Relaxed crystal structures

NaPdPS4 (I4/mcm), relaxed in PBE:
{"group": "I4/mcm", "cell": {"a": 7.502, "c": 12.451}, "sites": [["Na", "4a", 0, 0, 0.25], ["Pd", "4d", 0, 0.5, 0], ["P", "4b", 0, 0.5, 0.25], ["S", "16l", 0.1471, 0.6471, 0.1412]]}

Rh2S3 (Pbcn), no spin, relaxed in PBE:
{"group": "Pbcn", "cell": {"a": 8.537, "b": 6.036, "c": 6.18}, "sites": [["Rh", "8d", 0.107, 0.2514, 0.0322], ["S", "8d", 0.1512, 0.3905, 0.3932], ["S", "4c", 0, 0.9535, 0.25]]}

PtRuP2S2 (P21), relaxed in PBE:
{"group": "P2_1", "cell": {"a": 5.747, "b": 5.696, "c": 5.727, "beta": 89.54}, "sites": [["Ru", "2a", 0.2446, 0, 0.0083], ["Pt", "2a", 0.7608, -0.0011, 0.5085], ["P", "2a", 0.8594, 0.6084, 0.6213], ["P", "2a", 0.127, 0.6192, 0.0989], ["S", "2a", 0.6469, 0.398, 0.3821], ["S", "2a", 0.3622, 0.3913, 0.8983]]}
